Relaxed surfaces of Hf3SiN (Cmcm)

Miller indices refer to the conventional cell with roughly a = 3.4 Å, b = 11.0 Å, c = 8.5 Å. A slab's termination, or an adsorbate's site, needn't be the most stable one. Unless it was free, the lattice is the bulk crystal's, which may come from another functional.

A (130) slab (24 Hf, 8 N and 8 Si atoms), relaxed in RPBE:
40
Lattice="7.5796 0 0 0 8.5535 0 0 0 23.7462" pbc="T T F"
Si 2.043 6.415 7.392
Hf 4.671 6.415 7.805
Hf 7.34 4.792 7.927
Hf 7.34 8.039 7.927
N 5.139 0.004 8.089
N 5.139 4.273 8.089
Si 0.733 2.138 8.218
Hf 2.957 0.461 8.426
Hf 2.957 3.816 8.426
Hf 5.618 2.138 8.594
Si 7.292 6.415 10.03
Hf 2.44 6.415 10.179
Hf 5.131 4.728 10.418
Hf 5.131 8.102 10.418
N 2.876 0.015 10.628
N 2.876 4.262 10.628
Hf 0.65 0.484 10.798
Hf 0.65 3.792 10.798
Hf 3.398 2.138 11.071
Si 6.092 2.138 11.201
Si 4.953 6.415 12.545
Hf 0.068 6.415 12.676
Hf 2.815 4.761 12.949
Hf 2.815 8.069 12.949
N 0.589 4.291 13.118
N 0.589 8.539 13.118
Hf 5.914 0.451 13.328
Hf 5.914 3.825 13.328
Hf 1.025 2.138 13.567
Si 3.753 2.138 13.716
Hf 5.427 6.415 15.153
Hf 0.509 4.737 15.321
Hf 0.509 8.093 15.321
Si 2.733 6.415 15.528
N 5.906 4.28 15.657
N 5.906 8.55 15.657
Hf 3.705 0.515 15.819
Hf 3.705 3.762 15.819
Hf 6.374 2.138 15.942
Si 1.422 2.138 16.354

A (130) slab with H added as an adsorbate (1 H, 24 Hf, 8 N and 8 Si atoms), relaxed in RPBE with the first 20 atoms held:
41
Lattice="7.5796 0 0 0 8.5535 0 0 0 23.7462" pbc="T T F"
Si 2.043 6.415 6.142
Hf 4.671 6.415 6.555
Hf 7.34 4.792 6.677
Hf 7.34 8.039 6.677
N 5.139 0.004 6.839
N 5.139 4.273 6.839
Si 0.733 2.138 6.968
Hf 2.957 0.461 7.176
Hf 2.957 3.816 7.176
Hf 5.618 2.138 7.344
Si 7.292 6.415 8.78
Hf 2.44 6.415 8.929
Hf 5.131 4.728 9.168
Hf 5.131 8.102 9.168
N 2.876 0.015 9.378
N 2.876 4.262 9.378
Hf 0.65 0.484 9.548
Hf 0.65 3.792 9.548
Hf 3.398 2.138 9.821
Si 6.092 2.138 9.951
Si 4.955 6.415 11.295
Hf 0.074 6.415 11.427
Hf 2.821 4.758 11.693
Hf 2.821 8.073 11.694
N 0.588 4.291 11.866
N 0.588 8.539 11.866
Hf 5.911 0.452 12.078
Hf 5.911 3.825 12.078
Hf 1.029 2.138 12.302
Si 3.751 2.138 12.465
Hf 5.427 6.415 13.904
Hf 0.517 4.727 14.072
Hf 0.518 8.103 14.071
Si 2.725 6.415 14.278
N 5.912 4.287 14.409
N 5.912 8.543 14.409
Hf 3.703 0.497 14.568
Hf 3.704 3.78 14.568
Hf 6.383 2.138 14.684
Si 1.409 2.139 15.088
H 4.524 2.139 15.61

A (130) slab with H added as an adsorbate (1 H, 24 Hf, 8 N and 8 Si atoms), relaxed in RPBE with the first 20 atoms held:
41
Lattice="7.5796 0 0 0 8.5535 0 0 0 23.7462" pbc="T T F"
Si 2.043 6.415 6.142
Hf 4.671 6.415 6.555
Hf 7.34 4.792 6.677
Hf 7.34 8.039 6.677
N 5.139 0.004 6.839
N 5.139 4.273 6.839
Si 0.733 2.138 6.968
Hf 2.957 0.461 7.176
Hf 2.957 3.816 7.176
Hf 5.618 2.138 7.344
Si 7.292 6.415 8.78
Hf 2.44 6.415 8.929
Hf 5.131 4.728 9.168
Hf 5.131 8.102 9.168
N 2.876 0.015 9.378
N 2.876 4.262 9.378
Hf 0.65 0.484 9.548
Hf 0.65 3.792 9.548
Hf 3.398 2.138 9.821
Si 6.092 2.138 9.951
Si 4.955 6.415 11.31
Hf 0.069 6.415 11.426
Hf 2.812 4.758 11.688
Hf 2.812 8.072 11.688
N 0.59 4.293 11.882
N 0.59 8.537 11.882
Hf 5.913 0.45 12.085
Hf 5.913 3.827 12.085
Hf 1.026 2.138 12.3
Si 3.748 2.138 12.46
Hf 5.438 6.415 13.933
Hf 0.501 4.757 14.095
Hf 0.501 8.073 14.095
Si 2.736 6.415 14.24
N 5.872 0.029 14.399
N 5.872 4.247 14.399
Hf 3.696 0.512 14.556
Hf 3.696 3.765 14.556
Hf 6.363 2.138 14.688
H 7.278 6.415 14.983
Si 1.413 2.138 15.066

A (130) slab (30 Hf, 10 N and 10 Si atoms), relaxed in r2SCAN:
50
Lattice="7.4994 0 0 0 8.4602 0 0 0 26.1488" pbc="T T F"
Si 2.024 6.345 7.372
Hf 4.624 6.345 7.797
Hf 7.255 4.75 7.926
Hf 7.255 7.94 7.926
N 5.082 0.004 8.103
N 5.082 4.227 8.103
Si 0.724 2.115 8.228
Hf 2.925 0.455 8.399
Hf 2.925 3.776 8.399
Hf 5.559 2.115 8.615
Si 7.2 6.345 10.025
Hf 2.39 6.345 10.119
Hf 5.066 4.678 10.394
Hf 5.066 8.012 10.394
N 2.828 0.017 10.57
N 2.828 4.213 10.57
Hf 0.617 0.477 10.759
Hf 0.617 3.753 10.759
Hf 3.353 2.115 11.014
Si 6.014 2.115 11.207
Si 4.912 6.345 12.509
Hf 0.083 6.345 12.659
Hf 2.75 4.683 12.811
Hf 2.75 8.007 12.811
N 0.543 0 13.074
N 0.543 4.23 13.074
Hf 5.836 0.453 13.338
Hf 5.836 3.777 13.338
Hf 1.003 2.115 13.49
Si 3.673 2.115 13.64
Si 2.572 6.345 14.941
Hf 5.233 6.345 15.134
Hf 0.47 4.707 15.39
Hf 0.47 7.983 15.39
N 5.758 4.247 15.578
N 5.758 8.443 15.578
Hf 3.52 0.448 15.755
Hf 3.52 3.782 15.755
Hf 6.195 2.115 16.03
Si 1.386 2.115 16.124
Hf 3.027 6.345 17.534
Hf 5.661 4.685 17.75
Hf 5.661 8.006 17.75
Si 0.362 6.345 17.921
N 3.503 4.234 18.046
N 3.503 8.457 18.046
Hf 1.33 0.52 18.223
Hf 1.33 3.71 18.223
Hf 3.962 2.115 18.352
Si 6.562 2.115 18.777

A (131) slab (60 Hf, 20 N and 20 Si atoms), relaxed in r2SCAN:
100
Lattice="9.1196 0 0 -3.8135 14.5058 0 0 0 26.9577" pbc="T T F"
N 0.086 0.433 7.787
Hf -0.239 2.356 8.008
Hf -2.08 9.534 8.053
Si 0.88 4.818 8.374
Si -1.072 11.999 8.412
Hf 1.933 0.032 8.563
Si 5.247 4.56 8.607
Hf 0.036 7.34 8.622
Si 3.304 11.778 8.581
Hf 1.123 13.585 8.646
N 3.857 1.079 8.673
Hf 3.057 6.348 8.666
N 1.977 8.309 8.695
Hf 2.839 3.055 8.897
Hf 0.945 10.276 8.876
Hf 5.78 2.021 9.022
Hf 3.906 9.266 8.994
Hf 4.199 14.308 9.389
Hf 6.102 7.081 9.543
N 7.823 2.116 9.854
N 5.921 9.364 9.882
Hf 7.639 4.347 10.236
Hf 5.745 11.576 10.214
Hf -1.216 9.324 10.93
Hf 3.669 1.056 11.026
Hf 0.671 2.085 10.969
Hf 1.782 8.312 11.041
N 2.625 3.095 11.09
Si -0.598 6.739 11.088
Si 3.969 6.69 11.128
N 0.736 10.355 11.085
Si -2.51 13.997 11.051
Si 2.051 13.958 11.095
Hf 1.596 5.132 11.163
Hf 2.723 11.343 11.241
Hf -0.301 12.377 11.157
Hf 4.62 4.079 11.263
Hf 6.801 1.901 11.934
Hf 4.892 9.158 11.934
N 4.674 11.395 12.247
N 6.578 4.133 12.269
Hf 4.438 13.632 12.642
Hf 6.341 6.376 12.658
Hf -0.576 4.178 13.29
Hf -2.482 11.433 13.271
Hf 2.44 3.147 13.368
Si -1.86 8.828 13.442
Hf 0.532 10.4 13.351
Si 4.621 1.495 13.499
Si 0.049 1.569 13.459
N 1.383 5.157 13.487
Si 2.716 8.742 13.516
N -0.526 12.413 13.47
Hf 0.325 7.17 13.606
Hf -1.584 14.423 13.59
Hf 3.339 6.136 13.687
Hf 1.433 13.391 13.668
Hf 5.538 3.938 14.316
Hf 3.635 11.194 14.3
N 5.302 6.174 14.711
N 3.399 13.436 14.689
Hf 6.989 1.163 15.024
Hf 5.085 8.411 15.024
Hf 7.254 6.227 15.716
Hf 5.357 13.491 15.695
Hf 1.158 5.192 15.8
Si 6.007 10.879 15.83
Hf -0.739 12.438 15.795
Hf 1.002 2.007 15.932
Si 3.367 3.573 15.907
Si 7.925 3.612 15.862
N 0.121 7.215 15.873
Hf -0.925 9.257 15.916
Si 1.455 10.831 15.87
N -1.768 14.475 15.868
Hf 3.999 0.978 15.989
Hf 2.073 8.246 16.027
Hf 4.232 5.994 16.743
Hf 2.337 13.223 16.722
N 5.967 0.948 17.104
N 4.055 8.206 17.076
Hf 3.875 10.489 17.414
Hf 5.777 3.262 17.568
Hf 8.01 1.043 17.936
Hf 6.07 8.303 17.963
Hf 1.832 0.009 18.061
Hf -0.088 7.294 18.082
N 0.814 1.985 18.285
Hf -0.266 3.985 18.312
N -1.12 9.261 18.262
Hf 0.821 10.229 18.336
Hf -2.2 11.221 18.292
Hf 2.737 3.032 18.395
Si 6.673 5.791 18.377
Si 4.73 13.009 18.351
Si 1.929 5.57 18.546
Si -0.023 12.751 18.584
Hf 4.909 0.707 18.949
Hf 2.937 8.035 18.905
N 4.585 2.631 19.171
